Relaxed structures from a DFT study of these cases:
- an O vacancy near the interface of amorphous SiO2 on amorphous InGaZnO4 (model 2)
- an O vacancy with added NH near the interface of amorphous SiO2 on amorphous InGaZnO4 (model 2)

They can include metastable forms and reference structures, such as a clean host or a free molecule. Learned potentials proposed many of the starting structures, and made any amorphous part.

A periodic cell (Ga20In20O150Si35Zn20), relaxed in r2SCAN:
245
Lattice="11 0 0 0 11 0 0 0 26.7144" pbc="T T T"
In 10.969 9.056 0.027
In 8.388 5.869 0.112
O 3.455 9.104 0.059
Zn 9.002 1.19 0.233
O 6.967 1.513 0.175
Zn 10.698 3.551 0.626
O 7.199 4.023 0.576
O 6.634 6.965 0.717
O 6.766 9.535 0.887
Zn 5.867 0.225 0.96
O 9.726 10.563 0.971
Ga 2.514 10.539 1.085
Zn 2.658 7.596 1.211
O 9.698 7.813 1.245
Zn 2.33 2.564 1.745
O 3.938 6.278 1.709
O 4.209 0.044 1.777
O 9.521 2.427 1.791
O 1.444 9.182 1.812
O 1.003 4.087 2.029
O 9.069 5.362 2.092
O 1.611 0.856 2.158
In 8.466 9.257 2.23
Zn 10.697 6.606 2.345
Zn 10.551 0.744 2.44
In 7.882 3.469 2.582
In 5.706 6.693 2.599
O 1.475 6.852 2.948
O 3.511 3.337 2.989
In 2.824 5.264 3.195
O 6.6 2.024 3.367
O 7.465 7.668 3.43
Ga 4.567 10.271 3.446
O 8.942 10.829 3.52
O 6.747 5.1 3.65
Ga 1.671 8.601 3.639
O 3.571 8.75 3.708
In 0.06 3.615 3.817
Ga 8.491 6.016 3.83
O 6.367 10.207 3.762
Zn 4.814 2.407 4.023
O 0.156 1.639 4.246
Zn 1.923 0.843 4.269
Ga 7.372 0.684 4.413
O 9.138 4.101 4.388
O 10.067 6.78 4.405
O 3.873 0.627 4.49
O 4.432 6.257 4.458
O 0.948 10.015 4.63
Zn 10.083 0.08 5.145
O 1.555 4.663 5.077
Zn 6.91 8.701 5.106
Ga 5.746 5.154 5.341
Ga 3.748 7.701 5.511
O 8.638 1.362 5.628
O 4.587 3.646 5.606
O 1.846 7.781 5.553
O 5.052 9.006 5.98
Ga 2.779 3.621 6.123
In 0.277 6.375 6.079
O 6.683 6.774 6.109
O 8.357 9.584 6.062
O 2.36 1.806 6.248
O 6.191 0.983 6.253
In 9.001 3.28 6.38
O 7.04 4.267 6.442
In 4.333 0.06 6.504
Ga 1.124 9.51 6.473
O 0.001 10.993 6.929
O 9.567 5.379 7.058
O 4.032 6.666 7.144
Zn 7.895 0.438 7.282
Zn 6.151 2.708 7.283
O 10.891 3.09 7.288
Ga 7.773 5.871 7.319
O 2.733 9.86 7.278
Ga 0.868 1.546 7.37
O 10.917 8.326 7.41
Zn 5.632 7.776 7.511
Ga 9.114 8.876 7.542
O 2.831 4.076 7.895
O 8.075 2.321 8.128
O 1.096 6.111 8.178
Ga 2.978 5.881 8.414
O 8.253 7.478 8.38
Zn 10.889 4.58 8.549
O 4.434 0.609 8.582
O 8.498 10.203 8.735
Zn 3.36 2.417 8.85
O 1.606 1.555 9.046
O 5.376 3.065 9.028
O 7.17 5.384 9.039
O 5.52 8.811 9.046
Ga 0.709 7.803 9.219
In 3.59 9.678 9.181
O 2.67 7.665 9.623
Ga 8.642 2.735 9.827
Ga 5.751 4.639 9.9
Ga 8.757 6.212 9.878
O 0.704 9.607 9.913
Zn 10.03 10.639 9.916
O 9.536 4.426 10.025
O 3.97 5.41 10.049
O 10.356 7.156 10.242
In 7.223 9 10.212
O 10.023 1.575 10.255
In 5.363 1.27 10.411
Ga 0.76 2.145 10.56
O 3.598 2.4 10.919
O 7.335 2.097 10.995
O 1.238 3.866 11.102
O 3.606 10.59 11.069
O 7.937 7.197 11.233
Ga 3.604 7.1 11.256
Ga 3.13 4.176 11.401
O 8.934 9.831 11.419
O 6.257 10.56 11.36
O 6.179 4.789 11.649
In 1.63 10.116 11.727
O 5.299 7.723 11.783
O 1.143 1.14 12.019
Zn 10.78 4.668 12.219
In 7.891 0.553 12.328
In 9.69 8.048 12.309
O 2.78 5.8 12.351
O 2.778 8.404 12.407
In 4.657 9.561 12.617
In 6.749 6.418 12.858
O 10.825 6.441 12.9
Zn 6.258 3.468 13.021
O 4.081 3.61 13.047
In 2.706 1.862 13.168
Zn 1.461 7.23 13.347
O 0.376 9.235 13.304
O 9.778 3.559 13.381
O 6.244 1.643 13.478
O 8.227 7.597 13.896
O 2.388 10.827 13.863
O 8.572 0.08 14.116
O 7.493 4.715 14.062
In 3.465 5.17 14.286
O 5.349 10.374 14.312
O 5.206 6.473 14.406
Si 1.103 10.095 14.536
Si 8.885 4.014 14.63
Si 5.6 0.876 14.769
O 2.146 3.225 14.765
O 4.136 1.625 15.089
O 2.218 6.62 15.149
O 0.026 0.098 15.17
Si 9.459 10.716 15.373
O 8.316 2.775 15.536
Si 8.203 7.982 15.48
O 1.535 9.075 15.713
O 9.302 9.133 15.702
O 9.767 4.862 15.765
Si 5.334 7.394 15.758
O 6.639 8.316 15.795
O 4.062 8.379 15.827
Si 3.197 2.711 15.87
O 6.42 1.085 16.144
Si 2.545 7.899 16.118
O 4.11 4.077 16.177
Si 7.869 1.667 16.605
O 8.497 6.875 16.606
O 8.952 0.486 16.694
O 5.222 6.337 16.997
Si 9.392 5.652 17.131
O 2.552 2.11 17.177
Si 4.805 4.861 17.462
O 2.45 7.585 17.687
O 6.05 4.018 17.945
O 7.809 2.211 18.128
O 10.573 6.245 18.096
O 8.545 4.747 18.165
O 0.494 0.847 18.294
Si 1.774 1.835 18.549
O 3.689 4.861 18.611
Si 7.461 3.682 18.658
O 1.258 3.221 19.188
Si 2.524 7.941 19.258
O 9.819 9.782 19.26
Si 10.737 0.108 19.528
O 2.857 1.109 19.517
O 2.978 9.462 19.539
Si 10.808 6.577 19.68
O 1.073 7.571 19.844
O 3.597 7.03 20.038
Si 3.774 5.438 20.132
O 9.806 1.166 20.344
O 7.333 3.731 20.262
O 9.616 7.431 20.402
Si 2.544 10.772 20.384
O 0.069 5.172 20.478
Si 1.184 3.997 20.609
Si 9.239 8.997 20.598
O 0.946 10.7 20.551
O 5.221 5.202 20.745
O 2.607 4.696 20.957
O 7.649 9.072 20.964
Si 6.424 4.388 21.427
O 0.935 2.863 21.743
Si 9.338 0.603 21.797
O 9.796 9.996 21.818
O 3.231 10.913 21.823
O 7.718 0.558 21.914
Si 7.17 10.036 22.208
O 5.755 3.194 22.286
O 7.253 5.421 22.321
O 5.573 9.93 22.262
O 10.006 1.523 22.94
Si 4.336 10.686 22.966
Si 0.429 2.279 23.159
O 9.572 5.004 23.413
O 8.736 7.408 23.352
Si 8.203 5.878 23.543
O 4.897 1.067 23.595
Si 5.264 2.631 23.692
O 7.771 9.736 23.692
O 1.351 1.242 24.025
O 3.897 3.365 24.224
O 0.444 3.503 24.199
O 3.702 9.822 24.169
O 0.905 6.021 24.287
Si 8.808 8.677 24.36
Si 10.739 4.909 24.5
O 6.431 2.915 24.791
O 3.215 7.303 24.814
O 10.254 9.171 24.808
O 7.529 5.663 24.966
Si 3.933 8.685 25.291
Si 2.02 6.377 25.403
O 5.536 8.451 25.407
Si 1.159 1.294 25.651
Si 3.417 3.534 25.755
O 8.103 8.217 25.778
O 2.69 4.961 25.957
O 10.204 4.929 26.052
O 10.746 1.875 26.185
O 2.344 2.363 26.276
O 1.467 10.83 26.261
Si 6.34 2.977 26.412
Si 6.674 8.311 26.522
O 1.276 7.181 26.593
O 4.722 3.206 26.707
